Relaxed crystal structures

YBiAl3Se5 (P-31m), relaxed in r2SCAN+rVV10:
{"group": "P-31m", "cell": {"a": 7.034, "c": 12.97}, "sites": [["Y", "2c", "1/3", "2/3", 0], ["Al", "6k", 0.3612, 0, 0.2911], ["Bi", "2e", 0, 0, 0.381], ["Se", "6k", 0.3141, 0, 0.1155], ["Se", "4h", "1/3", "2/3", 0.3648]]}

BiAl4Se5 (P1), relaxed in r2SCAN+rVV10:
{"group": "P1", "cell": {"a": 11.959, "b": 6.94, "c": 7.187, "alpha": 88.42, "beta": 119.48, "gamma": 90.3}, "sites": [["Bi", "1a", 0.086, 0.039, 0.39], ["Bi", "1a", 0.089, 0.9725, 0.8198], ["Al", "1a", 0.3297, 0.0981, -0.0055], ["Al", "1a", 0.6566, 0.1047, -0.0057], ["Al", "1a", 0.8154, 0.5703, -0.003], ["Al", "1a", 0.1566, 0.6059, -0.0202], ["Al", "1a", 0.3236, 0.9117, 0.5015], ["Al", "1a", 0.6523, 0.9024, 0.4985], ["Al", "1a", 0.8133, 0.4349, 0.5008], ["Al", "1a", 0.1583, 0.4067, 0.5017], ["Se", "1a", 0.4566, 0.0871, 0.3858], ["Se", "1a", 0.775, 0.1005, 0.3812], ["Se", "1a", 0.6183, 0.5977, 0.3567], ["Se", "1a", 0.9506, 0.5835, 0.3811], ["Se", "1a", 0.2876, 0.5744, 0.371], ["Se", "1a", 0.4645, 0.9202, 0.8907], ["Se", "1a", 0.784, 0.9122, 0.884], ["Se", "1a", 0.6188, 0.4158, 0.8508], ["Se", "1a", 0.9559, 0.419, 0.8876], ["Se", "1a", 0.3008, 0.4454, 0.884]]}

BiAl4Se5 (P1), relaxed in r2SCAN+rVV10:
{"group": "P1", "cell": {"a": 6.927, "b": 11.925, "c": 6.549, "alpha": 91.74, "beta": 108.18, "gamma": 89.84}, "sites": [["Bi", "1a", 0.091, 0.043, 0.403], ["Bi", "1a", 0.1036, 0.1133, 0.8714], ["Al", "1a", -0.006, 0.3238, -0.0309], ["Al", "1a", -0.0299, 0.6581, 0.0008], ["Al", "1a", -0.0345, 0.499, 0.4907], ["Al", "1a", -0.0089, 0.8359, 0.508], ["Al", "1a", 0.5082, 0.8191, 0.0039], ["Al", "1a", 0.5003, 0.1573, -0.0002], ["Al", "1a", 0.4915, 0.0009, 0.51], ["Al", "1a", 0.5005, 0.3399, 0.4986], ["Se", "1a", 0.1249, 0.3394, 0.3684], ["Se", "1a", 0.1189, 0.6628, 0.3869], ["Se", "1a", 0.1251, 0.4975, 0.8755], ["Se", "1a", 0.1326, 0.8186, 0.9018], ["Se", "1a", 0.6128, 0.4968, 0.3643], ["Se", "1a", 0.6135, 0.8257, 0.3934], ["Se", "1a", 0.637, 0.1686, 0.3912], ["Se", "1a", 0.618, 0.6595, 0.8616], ["Se", "1a", 0.6536, -0.0132, 0.8984], ["Se", "1a", 0.6204, 0.332, 0.8892]]}

BiAl4Se5 (Pmm2), relaxed in r2SCAN+rVV10:
{"group": "Pmm2", "cell": {"a": 7.561, "b": 12.299, "c": 5.633}, "sites": [["Bi", "2e", 0.204, 0, 0.19], ["Al", "2g", 0, 0.3527, -0.0032], ["Al", "2h", 0.5, 0.3491, -0.0133], ["Al", "4i", 0.2456, 0.1743, 0.4858], ["Se", "4i", 0.2525, 0.3456, 0.2614], ["Se", "1b", 0, 0.5, 0.7434], ["Se", "1d", 0.5, 0.5, 0.7402], ["Se", "2g", 0, 0.1882, 0.7609], ["Se", "2h", 0.5, 0.1795, 0.7547]]}

Al2Se3 (Imm2), relaxed in r2SCAN+rVV10:
{"group": "Imm2", "cell": {"a": 3.834, "b": 11.58, "c": 5.58}, "sites": [["Al", "4d", 0, 0.3407, 0], ["Se", "4d", 0.5, 0.337, 0.2687], ["Se", "2b", 0, 0.5, 0.7499]]}

Y3BiThSe5 (Cmmm), relaxed in r2SCAN+rVV10:
{"group": "Cmmm", "cell": {"a": 5.943, "b": 17.586, "c": 5.937}, "sites": [["Bi", "2a", 0, 0, 0], ["Y", "2b", 0.5, 0, 0], ["Se", "2c", 0.5, 0, 0.5], ["Th", "2d", 0, 0, 0.5], ["Y", "4i", 0, 0.1786, 0], ["Se", "4i", 0, 0.3352, 0], ["Se", "4j", 0, 0.161, 0.5]]}

Y2Se3 (Cmmm), relaxed in r2SCAN+rVV10:
{"group": "Cmmm", "cell": {"a": 5.788, "b": 17.394, "c": 5.586}, "sites": [["Se", "2a", 0, 0, 0], ["Y", "2b", 0.5, 0, 0], ["Se", "2c", 0.5, 0, 0.5], ["Y", "2d", 0, 0, 0.5], ["Y", "4i", 0, 0.1754, 0], ["Se", "4i", 0, 0.3356, 0], ["Se", "4j", 0, 0.1583, 0.5]]}

BiAl4Se5 (P1), relaxed in r2SCAN+rVV10:
{"group": "P1", "cell": {"a": 7.579, "b": 10.572, "c": 6.601, "alpha": 88.71, "beta": 89.97, "gamma": 79.76}, "sites": [["Bi", "1a", 0.885, 0.645, 0.4], ["Bi", "1a", 0.2902, 0.6479, 0.3999], ["Al", "1a", 0.164, 0.3454, -0.0097], ["Al", "1a", 0.6599, 0.3536, -0.0112], ["Al", "1a", 0.8343, 0.6883, 0.001], ["Al", "1a", 0.3196, 0.6906, 0.0005], ["Al", "1a", 0.941, 0.2197, 0.4967], ["Al", "1a", 0.4499, 0.2107, 0.4943], ["Al", "1a", 0.7825, 0.886, 0.535], ["Al", "1a", 0.2698, 0.8894, 0.5338], ["Se", "1a", -0.0069, 0.0114, 0.3731], ["Se", "1a", 0.5004, 0.0003, 0.3727], ["Se", "1a", 0.1696, 0.3324, 0.3663], ["Se", "1a", 0.6602, 0.3439, 0.3679], ["Se", "1a", 0.9397, 0.2254, 0.8731], ["Se", "1a", 0.4465, 0.223, 0.8721], ["Se", "1a", 0.1113, 0.5561, 0.8557], ["Se", "1a", 0.6067, 0.5676, 0.8608], ["Se", "1a", 0.7738, 0.9013, 0.886], ["Se", "1a", 0.2729, 0.9039, 0.8851]]}

BiAl4Se5 (Amm2), relaxed in r2SCAN+rVV10:
{"group": "Amm2", "cell": {"a": 12.284, "b": 7.566, "c": 11.273}, "sites": [["Bi", "4d", 0, 0.2037, 0.095], ["Al", "4c", 0.3502, 0, 0.992], ["Al", "4c", 0.3511, 0, 0.5002], ["Al", "8f", 0.1742, 0.2406, 0.2433], ["Se", "8f", 0.3455, 0.2453, 0.1306], ["Se", "2b", 0.5, 0, 0.3749], ["Se", "2b", 0.5, 0, 0.8677], ["Se", "4c", 0.1831, 0, 0.3867], ["Se", "4c", 0.184, 0, 0.8712]]}
